Relaxed structures from a DFT study of these cases:
- the reaction HfCl4 → HfCl3* + Cl* at a full inhibitor layer of butylphosphonic acid (bound by BuPO3H2 + OH* → PC4H10O3* + H2O; 3.3 per nm²), less one molecule per cell, on amorphous HfO2 with 6.7 OH per nm²
- HfCl4 adsorbed on a full inhibitor layer of butylphosphonic acid (bound by BuPO3H2 + OH* → PC4H10O3* + H2O; 3.3 per nm²), less one molecule per cell, on amorphous HfO2 with 6.7 OH per nm²
- the reaction O-H* + HfCl4 → O-HfCl3* + HCl at a full inhibitor layer of butylphosphonic acid (bound by BuPO3H2 + OH* → PC4H10O3* + H2O; 3.3 per nm²), less one molecule per cell, on amorphous HfO2 with 6.7 OH per nm²
- the reaction [C4H9O3P]H* + HfCl4 → [C4H9O3P]HfCl3* + HCl at a full inhibitor layer of butylphosphonic acid (bound by BuPO3H2 + OH* → PC4H10O3* + H2O; 3.3 per nm²), less one molecule per cell, on amorphous HfO2 with 6.7 OH per nm²
- the reaction HfCl4 → HfCl3* + Cl* at a full inhibitor layer of butylphosphonic acid (bound by BuPO3H2 + OH* → PC4H10O3* + H2O; 3.3 per nm²) on amorphous HfO2 with 6.7 OH per nm²
- the reaction [C4H10O3P]H* + HfCl4 → [C4H10O3P]HfCl3* + HCl at a full inhibitor layer of butylphosphonic acid (bound by BuPO3H2 + OH* → PC4H10O3* + H2O; 3.3 per nm²) on amorphous HfO2 with 6.7 OH per nm²
- HfCl4 adsorbed on a full inhibitor layer of butylphosphonic acid (bound by BuPO3H2 + OH* → PC4H10O3* + H2O; 3.3 per nm²) on amorphous HfO2 with 6.7 OH per nm²
- the reaction O-H* + HfCl4 → O-HfCl3* + HCl at a full inhibitor layer of butylphosphonic acid (bound by BuPO3H2 + OH* → PC4H10O3* + H2O; 3.3 per nm²) on amorphous HfO2 with 6.7 OH per nm²

They can include metastable forms and reference structures, such as a clean host or a free molecule. Learned potentials proposed many of the starting structures, and made any amorphous part.

A slab (C16Cl4H50Hf29O71P4), relaxed in r2SCAN+rVV10 with the first 49 atoms held:
174
Lattice="11.0452 0 0 -0.3012 10.8186 0 0 0 32.5" pbc="T T F"
H 3.936 6.808 6
O 4.147 7.473 6.655
H 0.503 1.544 7.021
H 2.618 3.776 7.005
O 1.034 0.885 7.479
O 1.971 3.436 7.627
H 6.892 8.544 7.691
O 1.544 9.102 7.869
O 9.528 8.735 8.066
Hf 3.057 7.979 8.209
H 4.377 10.627 8.22
O 2.018 6.307 8.3
O 4.565 9.685 8.312
O 6.901 8.257 8.61
Hf -0.088 9.996 8.559
O 10.165 4.413 8.75
Hf 2.333 1.742 8.914
O 4.261 1.958 8.916
Hf 1.026 4.792 8.981
H 6.879 6.044 8.958
O 9.872 0.572 9.287
O 6.962 5.309 9.578
O 7.571 2.533 9.751
Hf 8.725 8.243 9.782
O 1.72 0.124 9.932
Hf 5.617 9.168 10.042
O 1.548 3.061 10.13
Hf 8.717 4.309 10.109
O 3.958 7.954 10.117
Hf 5.618 2.347 10.356
O 9.403 6.454 10.389
O 10.53 9.066 10.431
O 5.564 0.263 10.567
Hf 8.797 1.012 10.78
O 7.66 9.826 10.836
O 0.983 5.385 10.872
O 5.046 4.194 10.951
O 6.887 7.56 10.973
O 9.74 2.813 11.216
Hf 6.206 5.764 11.69
O 1.466 8.172 11.661
Hf 0.733 10.249 11.7
Hf -0.152 6.857 11.828
Hf 0.517 3.438 11.92
O 7.726 4.499 11.956
O 4.279 2.079 12.061
O 6.846 1.814 12.203
Hf 3.387 7.977 12.179
O 5.192 9.052 12.168
O 9.934 0.147 12.269
O 0.967 1.447 12.296
O 4.207 6.099 12.365
O 2.814 10.155 12.57
Hf 5.149 0.305 12.674
O 10.358 5.024 12.659
Hf 7.39 8.695 12.733
Hf 4.015 4.017 12.776
O 9.408 8.077 12.759
O 2.132 3.727 13.163
O 6.75 6.869 13.408
O 6.693 10.453 13.494
Hf 7.447 3.093 13.649
O 0.44 9.871 13.687
Hf 10.814 1.055 13.948
O 0.387 6.871 13.931
O 5.627 4.065 13.981
O 8.875 1.751 14.227
O -0.003 3.117 14.21
O 3.109 8.051 14.233
O 8.224 4.852 14.525
O 4.421 0.22 14.58
Hf 10.232 5.052 14.699
Hf 10.179 8.552 14.702
Hf 2.247 10.098 14.717
O 7.97 8.736 14.802
O 3.268 5.075 14.947
O 1.632 1.12 14.981
H 4.75 6.992 14.983
Hf 7.939 0.136 15.131
O 6.586 1.791 15.147
Hf 1.878 3.305 15.245
Hf 7.412 6.632 15.332
Hf 1.952 6.824 15.381
O 9.673 10.513 15.394
O 5.316 6.564 15.642
O 3.788 2.696 15.674
O 9.509 6.81 15.696
O 0.918 5.099 15.802
O 0.963 8.605 15.79
Hf 4.928 4.484 16.053
Hf 5.014 1.179 16.323
O 9.623 3.906 16.559
H 10.141 0.79 16.709
O 6.852 5.12 16.699
O 3.087 10.282 16.713
O 6.299 10.527 16.669
H 7.489 4.425 16.918
O 0.813 2.761 17.031
H 6.274 9.605 16.973
H 9.696 7.089 17.207
O 7.285 7.821 17.223
O 9.694 1.459 17.286
O 5.736 2.887 17.332
O 2.757 7.015 17.283
P 10.381 2.902 17.402
O 3.745 4.761 17.728
H 5.433 3 18.246
O 9.601 7.426 18.165
P 3.049 10.553 18.233
H 1.421 1.043 18.349
O 4.334 0.89 18.376
P 3.102 5.994 18.363
H 0.77 10.127 18.373
H 0.88 5.281 18.467
P 8.102 7.733 18.484
C 1.704 0.092 18.809
H 8.453 10.041 18.801
O 3.547 9.245 18.916
C 10.202 3.286 19.141
H 5.972 9.636 19.067
H 8.061 2.979 19.226
H 10.203 4.375 19.218
C 1.596 5.593 19.231
H 0.786 7.588 19.346
O 4.073 6.555 19.439
O 7.527 6.56 19.364
C 8.057 9.239 19.435
H 0.06 2.926 19.642
H 9.018 1.634 19.827
C 8.95 2.726 19.814
H 1.792 4.733 19.881
H 3.622 9.17 19.894
C 6.639 9.543 19.924
C 1.084 6.794 20.037
H 7.083 0.855 20.215
C 1.574 0.133 20.338
H 7.653 6.602 20.333
H 8.752 9.112 20.271
H 10.086 6.212 20.391
H 6.282 8.69 20.505
H 0.516 0.29 20.583
H 2.114 2.2 20.635
Cl 5.329 3.94 20.557
H 1.896 7.203 20.644
H 3.466 1.11 20.725
H 1.533 9.973 20.758
C 6.516 10.787 20.796
C 2.415 1.214 21.013
C -0.07 6.468 20.976
H 5.76 0.087 21.053
C 8.786 3.251 21.238
H 8.68 4.341 21.208
Hf 4.645 6.12 21.296
H 10.51 8.556 21.347
H 7.842 2.876 21.639
H 0.18 5.583 21.569
H 10.886 3.28 21.848
C 10.681 7.634 21.911
Cl 3.973 8.437 21.877
H 8.408 10.661 21.875
C 7.334 10.698 22.076
H 10.038 1.779 22.217
C 9.927 2.866 22.169
Cl 6.783 6.524 22.324
C 2.301 1.171 22.529
H 9.804 7.449 22.534
H 0.487 7.819 22.572
H 7.07 9.798 22.637
H 7.457 0.74 22.722
Cl 2.997 5.239 22.694
H 2.671 0.218 22.916
H 1.264 1.283 22.855
H 2.883 1.971 22.988
H 9.746 3.224 23.183

A slab (C16Cl4H50Hf29O71P4), relaxed in r2SCAN+rVV10 with the first 49 atoms held:
174
Lattice="11.0452 0 0 -0.3012 10.8186 0 0 0 32.5" pbc="T T F"
H 3.936 6.808 6
O 4.147 7.473 6.655
H 0.503 1.544 7.021
H 2.618 3.776 7.005
O 1.034 0.885 7.479
O 1.971 3.436 7.627
H 6.892 8.544 7.691
O 1.544 9.102 7.869
O 9.528 8.735 8.066
Hf 3.057 7.979 8.209
H 4.377 10.627 8.22
O 2.018 6.307 8.3
O 4.565 9.685 8.312
O 6.901 8.257 8.61
Hf -0.088 9.996 8.559
O 10.165 4.413 8.75
Hf 2.333 1.742 8.914
O 4.261 1.958 8.916
Hf 1.026 4.792 8.981
H 6.879 6.044 8.958
O 9.872 0.572 9.287
O 6.962 5.309 9.578
O 7.571 2.533 9.751
Hf 8.725 8.243 9.782
O 1.72 0.124 9.932
Hf 5.617 9.168 10.042
O 1.548 3.061 10.13
Hf 8.717 4.309 10.109
O 3.958 7.954 10.117
Hf 5.618 2.347 10.356
O 9.403 6.454 10.389
O 10.53 9.066 10.431
O 5.564 0.263 10.567
Hf 8.797 1.012 10.78
O 7.66 9.826 10.836
O 0.983 5.385 10.872
O 5.046 4.194 10.951
O 6.887 7.56 10.973
O 9.74 2.813 11.216
Hf 6.206 5.764 11.69
O 1.466 8.172 11.661
Hf 0.733 10.249 11.7
Hf -0.152 6.857 11.828
Hf 0.517 3.438 11.92
O 7.726 4.499 11.956
O 4.279 2.079 12.061
O 6.846 1.814 12.203
Hf 3.387 7.977 12.179
O 5.192 9.052 12.168
O 9.937 0.146 12.264
O 0.965 1.45 12.295
O 4.207 6.099 12.357
O 2.813 10.153 12.566
Hf 5.161 0.306 12.672
O 10.35 5.025 12.665
Hf 7.396 8.696 12.731
Hf 4.012 4.017 12.774
O 9.408 8.076 12.771
O 2.127 3.728 13.161
O 6.756 6.869 13.41
O 6.707 10.449 13.498
Hf 7.459 3.093 13.638
O 0.441 9.867 13.687
Hf 10.815 1.051 13.949
O 0.382 6.868 13.935
O 5.64 4.081 13.965
O 8.881 1.751 14.22
O -0.009 3.118 14.213
O 3.118 8.052 14.232
O 4.43 0.215 14.565
O 8.204 4.857 14.567
Hf 10.231 5.06 14.708
Hf 10.188 8.546 14.723
Hf 2.254 10.098 14.711
O 7.96 8.721 14.816
O 3.279 5.088 14.918
O 1.639 1.122 14.965
H 4.763 7.022 15.028
Hf 7.947 0.141 15.14
O 6.589 1.792 15.113
Hf 1.872 3.294 15.239
Hf 7.426 6.671 15.331
Hf 1.959 6.82 15.372
O 9.672 10.501 15.383
O 3.798 2.706 15.621
O 5.34 6.565 15.66
O 9.514 6.811 15.724
O 0.927 5.091 15.795
O 0.972 8.607 15.789
Hf 4.926 4.485 16.011
Hf 5.02 1.193 16.295
O 9.637 3.951 16.592
O 3.103 10.321 16.693
O 6.312 10.562 16.682
H 10.141 0.796 16.769
O 6.884 5.161 16.806
H 7.524 4.432 16.87
O 0.803 2.723 17.012
H 6.296 9.674 17.074
O 9.632 1.499 17.233
O 2.78 7.023 17.245
O 5.751 2.913 17.271
O 7.314 7.867 17.274
P 10.383 2.911 17.402
H 9.526 6.713 17.369
O 3.735 4.753 17.667
H 5.491 3.012 18.201
P 3.177 10.529 18.224
O 4.394 0.923 18.344
P 3.165 6.015 18.33
O 9.303 6.759 18.35
H 1.467 0.866 18.455
H 0.94 5.361 18.538
H 6.708 5.628 18.483
P 7.881 7.377 18.584
H 0.965 9.929 18.57
H 8.335 10.358 18.735
O 3.822 9.236 18.781
C 1.562 10.777 18.926
C 10.262 3.236 19.146
H 8.198 3.844 19.138
O 6.953 6.247 19.228
H 10.695 4.221 19.318
C 1.695 5.667 19.266
O 4.211 6.561 19.311
H 9.796 9.549 19.307
H 0.857 7.652 19.375
H 10.92 2.512 19.641
C 8.771 9.821 19.585
H 8.44 2.197 19.651
C 8.855 3.202 19.731
H 4.05 9.123 19.744
H 1.903 4.819 19.928
C 7.96 8.566 19.878
C 1.241 6.894 20.068
H 6.921 8.822 20.111
H 7.069 0.676 20.438
Cl 5.393 3.82 20.387
C 1.853 0.064 20.457
H 2.17 2.194 20.524
H 9.675 0.8 20.556
H 10.306 6.266 20.609
H 2.102 7.339 20.576
H 3.633 1.267 20.719
H 0.809 0.086 20.786
H 8.345 8.037 20.759
C 8.781 10.738 20.806
H 1.983 9.975 20.896
C 2.577 1.293 21.002
Hf 5.127 6.124 21.074
C 0.183 6.565 21.112
C 8.84 3.709 21.177
H 8.933 4.796 21.15
C 7.688 0.327 21.271
Cl 4.721 8.56 21.504
H 10.707 8.636 21.463
H 7.853 3.516 21.601
H 9.303 10.241 21.63
H 10.925 3.371 21.748
H 0.515 5.706 21.703
H 6.864 10.315 21.745
H 7.74 1.134 22.003
C -0.077 7.744 22.038
C 9.915 3.162 22.109
H 9.834 2.084 22.259
C 2.457 1.401 22.515
Cl 3.396 5.535 22.524
Cl 7.027 6.294 22.482
H 0.817 7.982 22.621
H 10.153 7.539 22.734
H 1.41 1.458 22.827
H 2.966 2.293 22.884
H 2.904 0.531 23.002
H 9.825 3.633 23.09

A slab (C16H50Hf28O71P4), relaxed in r2SCAN+rVV10 with the first 49 atoms held:
169
Lattice="11.0452 0 0 -0.3012 10.8186 0 0 0 32.5" pbc="T T F"
H 3.936 6.808 6
O 4.147 7.473 6.655
H 0.503 1.544 7.021
H 2.618 3.776 7.005
O 1.034 0.885 7.479
O 1.971 3.436 7.627
H 6.892 8.544 7.691
O 1.544 9.102 7.869
O 9.528 8.735 8.066
Hf 3.057 7.979 8.209
H 4.377 10.627 8.22
O 2.018 6.307 8.3
O 4.565 9.685 8.312
O 6.901 8.257 8.61
Hf -0.088 9.996 8.559
O 10.165 4.413 8.75
Hf 2.333 1.742 8.914
O 4.261 1.958 8.916
Hf 1.026 4.792 8.981
H 6.879 6.044 8.958
O 9.872 0.572 9.287
O 6.962 5.309 9.578
O 7.571 2.533 9.751
Hf 8.725 8.243 9.782
O 1.72 0.124 9.932
Hf 5.617 9.168 10.042
O 1.548 3.061 10.13
Hf 8.717 4.309 10.109
O 3.958 7.954 10.117
Hf 5.618 2.347 10.356
O 9.403 6.454 10.389
O 10.53 9.066 10.431
O 5.564 0.263 10.567
Hf 8.797 1.012 10.78
O 7.66 9.826 10.836
O 0.983 5.385 10.872
O 5.046 4.194 10.951
O 6.887 7.56 10.973
O 9.74 2.813 11.216
Hf 6.206 5.764 11.69
O 1.466 8.172 11.661
Hf 0.733 10.249 11.7
Hf -0.152 6.857 11.828
Hf 0.517 3.438 11.92
O 7.726 4.499 11.956
O 4.279 2.079 12.061
O 6.846 1.814 12.203
Hf 3.387 7.977 12.179
O 5.192 9.052 12.168
O 9.939 0.152 12.266
O 0.977 1.45 12.304
O 4.205 6.094 12.371
O 10.352 5.024 12.647
O 2.817 10.146 12.571
Hf 5.148 0.299 12.672
Hf 7.394 8.704 12.73
Hf 4.018 4.005 12.759
O 9.404 8.081 12.765
O 2.133 3.768 13.174
O 6.747 6.881 13.4
O 6.688 10.455 13.506
Hf 7.443 3.084 13.65
O 0.441 9.874 13.694
O 0.374 6.873 13.93
Hf 10.815 1.049 13.956
O 5.619 4.073 13.968
O 8.873 1.749 14.231
O -0.006 3.114 14.193
O 3.095 8.036 14.237
O 8.206 4.861 14.509
O 4.409 0.248 14.562
Hf 10.217 5.064 14.682
Hf 10.177 8.555 14.722
Hf 2.255 10.088 14.736
O 7.958 8.735 14.81
O 1.628 1.116 15.006
O 3.256 5.085 15.045
H 4.767 6.964 14.997
Hf 7.93 0.147 15.147
O 6.581 1.808 15.152
Hf 1.86 3.307 15.246
Hf 7.427 6.664 15.312
Hf 1.927 6.812 15.391
O 9.659 10.52 15.405
O 5.347 6.538 15.647
O 3.773 2.715 15.699
O 9.508 6.812 15.704
O 0.886 5.085 15.781
O 0.954 8.611 15.797
Hf 4.94 4.456 16.046
Hf 4.978 1.153 16.33
O 9.591 3.893 16.519
H 7.625 4.362 16.692
O 6.944 5.058 16.692
O 3.205 10.208 16.696
O 6.308 10.56 16.709
H 10.141 0.817 16.807
O 0.801 2.796 17.047
H 6.275 9.656 17.06
O 7.286 7.785 17.239
O 5.731 2.869 17.349
O 2.601 6.951 17.316
O 9.694 1.494 17.368
P 10.372 2.945 17.409
H 9.642 6.944 17.462
O 4.108 4.983 17.856
H 1.36 0.868 18.034
H 5.307 2.908 18.215
H 6.93 5.465 18.234
H 0.812 9.942 18.167
P 3.077 10.507 18.246
O 4.2 1 18.3
P 3.399 6.226 18.4
O 9.41 7.105 18.416
P 7.848 7.315 18.564
C 1.348 10.797 18.598
H 8.026 3.588 18.928
H 8.012 10.323 18.921
O 4.446 7.176 19.012
H 4.106 8.183 19.043
C 10.172 3.447 19.111
H 10.413 4.516 19.129
O 7.198 5.987 19.053
H 1.58 4.977 19.212
O 3.626 9.451 19.152
H 0.939 7.395 19.513
H 8.578 2.145 19.731
H 10.922 2.923 19.711
C 8.757 3.219 19.651
C 2.261 5.7 19.672
H 9.41 9.565 19.666
C 8.344 9.765 19.804
C 7.591 8.442 19.904
H 6.507 8.584 19.949
C 1.341 0.131 20.088
H 0.267 0.323 20.201
H 6.712 0.886 20.292
H 1.946 2.192 20.267
C 1.5 6.872 20.294
H 2.844 5.162 20.427
H 1.24 10.001 20.595
H 3.193 1.05 20.697
H 2.215 7.596 20.7
C 2.12 1.241 20.786
H 7.876 7.901 20.814
H 8.654 4.98 20.865
H 9.135 0.631 21.028
C 8.512 3.904 20.994
H 10.864 5.719 20.966
C 8.129 10.615 21.053
C 7.007 0.328 21.184
H 10.295 8.157 21.241
H 7.458 3.774 21.26
H 5.978 10.343 21.31
C 0.538 6.427 21.389
H 10.454 3.534 21.913
H 8.395 10.025 21.938
H 6.912 0.993 22.046
C -0.211 7.597 22.01
C 9.392 3.404 22.132
H 1.089 5.881 22.163
C 1.742 1.356 22.256
H 9.222 2.344 22.336
H 0.669 1.52 22.378
H 0.476 8.293 22.498
H 2.265 2.181 22.745
H 1.996 0.438 22.791
H 10.111 7.262 22.757
H 9.185 3.953 23.054

A slab (C16H50Hf28O71P4), relaxed in r2SCAN+rVV10 with the first 49 atoms held:
169
Lattice="11.0452 0 0 -0.3012 10.8186 0 0 0 32.5" pbc="T T F"
H 3.936 6.808 6
O 4.147 7.473 6.655
H 0.503 1.544 7.021
H 2.618 3.776 7.005
O 1.034 0.885 7.479
O 1.971 3.436 7.627
H 6.892 8.544 7.691
O 1.544 9.102 7.869
O 9.528 8.735 8.066
Hf 3.057 7.979 8.209
H 4.377 10.627 8.22
O 2.018 6.307 8.3
O 4.565 9.685 8.312
O 6.901 8.257 8.61
Hf -0.088 9.996 8.559
O 10.165 4.413 8.75
Hf 2.333 1.742 8.914
O 4.261 1.958 8.916
Hf 1.026 4.792 8.981
H 6.879 6.044 8.958
O 9.872 0.572 9.287
O 6.962 5.309 9.578
O 7.571 2.533 9.751
Hf 8.725 8.243 9.782
O 1.72 0.124 9.932
Hf 5.617 9.168 10.042
O 1.548 3.061 10.13
Hf 8.717 4.309 10.109
O 3.958 7.954 10.117
Hf 5.618 2.347 10.356
O 9.403 6.454 10.389
O 10.53 9.066 10.431
O 5.564 0.263 10.567
Hf 8.797 1.012 10.78
O 7.66 9.826 10.836
O 0.983 5.385 10.872
O 5.046 4.194 10.951
O 6.887 7.56 10.973
O 9.74 2.813 11.216
Hf 6.206 5.764 11.69
O 1.466 8.172 11.661
Hf 0.733 10.249 11.7
Hf -0.152 6.857 11.828
Hf 0.517 3.438 11.92
O 7.726 4.499 11.956
O 4.279 2.079 12.061
O 6.846 1.814 12.203
Hf 3.387 7.977 12.179
O 5.192 9.052 12.168
O 9.941 0.153 12.267
O 0.98 1.45 12.309
O 4.203 6.095 12.37
O 10.355 5.021 12.647
O 2.816 10.146 12.574
Hf 5.154 0.304 12.672
Hf 7.393 8.702 12.73
Hf 4.017 4.008 12.763
O 9.406 8.078 12.759
O 2.133 3.758 13.183
O 6.746 6.879 13.399
O 6.685 10.456 13.502
Hf 7.441 3.092 13.653
O 0.439 9.873 13.691
O 0.373 6.874 13.934
Hf 10.818 1.051 13.959
O 5.615 4.07 13.974
O 8.873 1.748 14.227
O -0.003 3.111 14.205
O 3.091 8.038 14.235
O 8.208 4.859 14.503
O 4.4 0.264 14.565
Hf 10.214 5.061 14.682
Hf 10.175 8.547 14.718
Hf 2.253 10.081 14.716
O 7.968 8.746 14.794
O 1.628 1.11 15.025
O 3.255 5.089 15.042
H 4.749 6.988 14.974
Hf 7.937 0.143 15.139
O 6.577 1.801 15.148
Hf 1.862 3.313 15.263
Hf 7.412 6.655 15.318
Hf 1.931 6.808 15.401
O 9.668 10.519 15.408
O 5.322 6.575 15.637
O 3.772 2.72 15.731
O 9.498 6.806 15.701
O 0.886 5.089 15.786
O 0.956 8.618 15.794
Hf 4.949 4.487 16.069
Hf 4.994 1.168 16.322
O 9.599 3.911 16.515
H 10.129 0.827 16.749
O 6.892 5.127 16.685
O 3.237 10.144 16.691
O 6.304 10.549 16.691
H 7.554 4.433 16.828
H 6.3 9.624 16.993
O 0.791 2.807 17.083
O 7.305 7.876 17.201
O 9.681 1.492 17.326
O 5.755 2.866 17.345
O 2.599 6.974 17.328
P 10.351 2.949 17.409
H 9.482 6.603 17.396
H 1.329 0.862 17.908
O 4.069 4.98 17.853
H 0.8 9.929 17.918
H 5.394 2.958 18.235
P 3.018 10.504 18.193
O 4.174 0.953 18.321
P 3.445 6.273 18.398
O 9.206 6.635 18.356
P 7.91 7.506 18.536
C 1.275 10.764 18.45
H 8.083 4.232 18.824
H 9.061 9.553 18.803
O 4.52 7.226 18.927
H 3.981 8.53 19.008
H 8.066 2.502 19.105
C 10.043 3.389 19.116
H 5.961 6.855 19.235
O 3.465 9.429 19.193
H 6.692 10.222 19.171
H 10.494 4.37 19.291
H 1.608 5.12 19.324
C 8.54 3.438 19.417
O 6.952 6.695 19.447
C 8.415 8.952 19.454
C 2.362 5.796 19.74
H 10.555 2.662 19.755
C 1.106 0.012 19.901
H 0.024 0.186 19.894
C 7.254 9.787 20.001
H 1.843 6.701 20.076
H 1.729 2.052 20.215
H 9.044 8.575 20.267
H 8.74 0.722 20.381
H 0.958 9.857 20.38
H 3.597 4.219 20.533
H 6.262 4.527 20.535
H 6.562 9.136 20.546
C 1.774 1.092 20.745
H 6.257 2.788 20.843
C 8.028 0.089 20.924
H 2.84 0.864 20.859
C 8.226 3.702 20.884
C 3.121 5.139 20.891
C 6.723 3.736 21.129
H 7.17 0.726 21.155
H 8.671 4.659 21.18
H 3.933 5.801 21.213
H 8.695 2.932 21.509
H 1.438 4.131 21.775
H 0.067 1.513 22.014
C 1.112 1.205 22.111
C 2.234 4.818 22.086
H 9.283 9.869 22.05
H 6.484 3.921 22.178
C 8.353 10.417 22.222
H 1.734 5.733 22.423
H 1.12 0.24 22.626
H 1.615 1.928 22.753
H 7.669 9.754 22.758
H 8.894 0.433 22.883
H 3.547 3.304 22.914
C 3.031 4.214 23.234
H 3.793 4.913 23.586
H 2.394 3.959 24.082

A slab (C16H50Hf28O71P4), relaxed in r2SCAN+rVV10 with the first 49 atoms held:
169
Lattice="11.0452 0 0 -0.3012 10.8186 0 0 0 32.5" pbc="T T F"
H 3.936 6.808 6
O 4.147 7.473 6.655
H 0.503 1.544 7.021
H 2.618 3.776 7.005
O 1.034 0.885 7.479
O 1.971 3.436 7.627
H 6.892 8.544 7.691
O 1.544 9.102 7.869
O 9.528 8.735 8.066
Hf 3.057 7.979 8.209
H 4.377 10.627 8.22
O 2.018 6.307 8.3
O 4.565 9.685 8.312
O 6.901 8.257 8.61
Hf -0.088 9.996 8.559
O 10.165 4.413 8.75
Hf 2.333 1.742 8.914
O 4.261 1.958 8.916
Hf 1.026 4.792 8.981
H 6.879 6.044 8.958
O 9.872 0.572 9.287
O 6.962 5.309 9.578
O 7.571 2.533 9.751
Hf 8.725 8.243 9.782
O 1.72 0.124 9.932
Hf 5.617 9.168 10.042
O 1.548 3.061 10.13
Hf 8.717 4.309 10.109
O 3.958 7.954 10.117
Hf 5.618 2.347 10.356
O 9.403 6.454 10.389
O 10.53 9.066 10.431
O 5.564 0.263 10.567
Hf 8.797 1.012 10.78
O 7.66 9.826 10.836
O 0.983 5.385 10.872
O 5.046 4.194 10.951
O 6.887 7.56 10.973
O 9.74 2.813 11.216
Hf 6.206 5.764 11.69
O 1.466 8.172 11.661
Hf 0.733 10.249 11.7
Hf -0.152 6.857 11.828
Hf 0.517 3.438 11.92
O 7.726 4.499 11.956
O 4.279 2.079 12.061
O 6.846 1.814 12.203
Hf 3.387 7.977 12.179
O 5.192 9.052 12.168
O 9.941 0.153 12.268
O 0.982 1.449 12.309
O 4.203 6.095 12.37
O 10.355 5.022 12.646
O 2.816 10.144 12.574
Hf 5.152 0.303 12.672
Hf 7.395 8.705 12.727
Hf 4.017 4.006 12.76
O 9.407 8.077 12.76
O 2.134 3.764 13.183
O 6.743 6.885 13.396
O 6.684 10.457 13.499
Hf 7.443 3.095 13.649
O 0.439 9.872 13.693
O 0.369 6.875 13.943
Hf 10.821 1.053 13.96
O 5.617 4.078 13.965
O 8.876 1.753 14.226
O 0 3.114 14.2
O 3.083 8.033 14.239
O 8.205 4.869 14.498
O 4.399 0.258 14.564
Hf 10.21 5.065 14.681
Hf 10.175 8.55 14.72
Hf 2.253 10.077 14.721
O 7.971 8.753 14.791
O 1.63 1.109 15.027
H 4.74 6.984 14.958
Hf 7.938 0.148 15.134
O 6.577 1.805 15.134
O 3.247 5.094 15.054
Hf 1.861 3.317 15.261
Hf 7.404 6.662 15.312
Hf 1.927 6.808 15.419
O 9.668 10.525 15.413
O 5.314 6.577 15.625
O 3.776 2.725 15.716
O 9.49 6.813 15.712
O 0.879 5.088 15.791
O 0.954 8.618 15.803
Hf 4.951 4.492 16.062
Hf 4.996 1.173 16.311
O 9.593 3.899 16.487
O 6.893 5.139 16.684
O 3.241 10.124 16.694
O 6.31 10.563 16.691
H 10.118 0.832 16.762
H 7.553 4.441 16.814
H 6.303 9.636 16.987
O 0.787 2.805 17.081
O 7.244 7.895 17.182
O 9.678 1.497 17.346
O 5.766 2.869 17.328
P 10.346 2.955 17.4
H 9.447 6.667 17.383
O 2.57 6.937 17.366
H 1.303 0.724 17.819
O 4.094 4.971 17.853
H 0.836 9.812 18.129
H 5.409 2.963 18.219
P 3.047 10.498 18.194
O 4.172 0.97 18.294
O 9.177 6.72 18.348
P 3.408 6.217 18.432
P 7.873 7.582 18.52
C 1.305 10.734 18.491
H 8.897 9.707 18.647
H 8.084 4.326 18.778
O 4.433 7.182 19.032
H 3.96 8.493 19.047
H 8.037 2.598 19.063
C 10.028 3.451 19.087
H 10.49 4.434 19.226
O 3.563 9.463 19.2
H 1.77 4.755 19.273
H 5.944 6.899 19.283
H 6.537 10.21 19.3
C 8.524 3.527 19.377
C 8.375 9.071 19.373
O 6.941 6.784 19.471
H 0.604 6.894 19.548
C 2.316 5.598 19.71
H 1.757 2.3 19.796
H 10.528 2.746 19.757
C 1.206 0.227 19.934
H 0.117 0.355 19.956
H 9.122 8.756 20.107
C 7.236 9.834 20.052
H 8.633 0.853 20.251
C 1.351 6.623 20.302
C 1.87 1.475 20.509
H 6.216 4.567 20.474
H 2.968 5.182 20.487
H 2.948 1.31 20.595
H 1.888 7.545 20.554
H 1.127 10.184 20.574
H 6.672 9.146 20.691
H 6.261 2.835 20.823
C 8.204 3.799 20.84
C 8.05 0.183 20.893
C 6.7 3.802 21.085
H 8.628 4.768 21.127
H 7.189 0.761 21.238
H 0.231 5.099 21.335
H 9.798 7.085 21.327
H 8.687 3.045 21.473
C 0.656 6.086 21.551
H 0.224 2.06 21.804
H 9.519 10.097 21.797
C 1.298 1.861 21.865
H 6.461 4.005 22.131
C 10.606 7.011 22.059
C 8.585 10.578 22.095
H -0.053 8.019 22.236
H 1.779 2.757 22.263
H 1.406 5.927 22.333
H 1.436 1.056 22.592
H 9.152 0.621 22.709
H 8.035 9.874 22.726
H 10.171 6.651 22.993
